Relaxed structures from a DFT study of these cases:
- solid Al(C7H11N2)(Me)2 (C7H11N2 has SMILES CN(C)Cc1ccc[n-]1); molecular crystal, 4 formula units per primitive cell
- gaseous Al(C7H11N2)(Me)2 (C7H11N2 has SMILES CN(C)Cc1ccc[n-]1); 4 formula units per primitive cell

They can include metastable forms, forms that only their symmetry keeps from distorting, and reference structures, such as a clean host or a free molecule. Many lattices were held, and may come from another functional.

The crystal (AlC9H17N2), relaxed in rev-vdW-DF2 with the lattice free:
{"group": "P2_1/c", "cell": {"a": 8.483, "b": 9.01, "c": 13.943, "beta": 94.75}, "sites": [["Al", "4e", 0.2635, 0.7282, 0.5726], ["C", "4e", 0.1466, 0.6979, 0.9538], ["C", "4e", 0.1713, 0.5718, 0.6503], ["C", "4e", 0.1734, 0.5707, 0.2268], ["C", "4e", 0.2481, 0.2005, 0.9324], ["C", "4e", 0.2757, 0.2147, 0.349], ["C", "4e", 0.3326, 0.0423, 0.6104], ["C", "4e", 0.3951, 0.1603, 0.9758], ["C", "4e", 0.4386, 0.2087, 0.3454], ["C", "4e", 0.4537, 0.6409, 0.2225], ["H", "4e", 0.0467, 0.5945, 0.6624], ["H", "4e", 0.052, 0.6211, 0.9724], ["H", "4e", 0.0682, 0.5326, 0.182], ["H", "4e", 0.0871, 0.7111, 0.4121], ["H", "4e", 0.1341, 0.1737, 0.9585], ["H", "4e", 0.1457, 0.6748, 0.2628], ["H", "4e", 0.1736, 0.0382, 0.1153], ["H", "4e", 0.1875, 0.1652, 0.2975], ["H", "4e", 0.2073, 0.0149, 0.7813], ["H", "4e", 0.2207, 0.6362, 0.9059], ["H", "4e", 0.229, 0.0684, 0.5609], ["H", "4e", 0.2357, 0.56, 0.7221], ["H", "4e", 0.3543, 0.135, 0.6615], ["H", "4e", 0.4187, 0.7211, 0.277], ["H", "4e", 0.4246, 0.0982, 0.0417], ["H", "4e", 0.4358, 0.0275, 0.5686], ["H", "4e", 0.4934, 0.044, 0.2383], ["N", "4e", 0.304, 0.5963, 0.1643], ["N", "4e", 0.4877, 0.7149, 0.577]]}

A free molecule (1 Al, 9 C, 17 H and 2 N atoms), relaxed in rev-vdW-DF2:
29
pbc="F F F"
H -3.444 -0.204 -3.112
H -1.686 1.883 -2.994
H -2.555 -2.045 -1.318
H 2.252 2.265 0.927
H 2.773 0.625 0.407
H 2.108 0.874 2.048
H -0.124 2.718 1.244
H -0.289 1.297 2.335
H -1.329 1.437 0.882
H 1.464 0.91 -1.457
H 0.509 2.369 -1.069
H 2.608 -2.097 0.668
H 2.313 -1.596 -1.014
H 1.614 -3.095 -0.397
H -0.917 -2.697 2.158
H -1.609 -1.077 2.337
H -0.009 -1.455 3.017
C -2.559 -0.132 -2.485
C -1.645 0.959 -2.423
C -2.117 -1.085 -1.579
C -0.683 0.606 -1.491
N -0.966 -0.644 -0.968
C 2.035 1.185 0.996
C -0.329 1.634 1.291
C 0.543 1.27 -0.962
C 1.841 -2.049 -0.124
C -0.669 -1.621 2.147
N 0.677 0.892 0.492
Al 0.193 -1.127 0.446
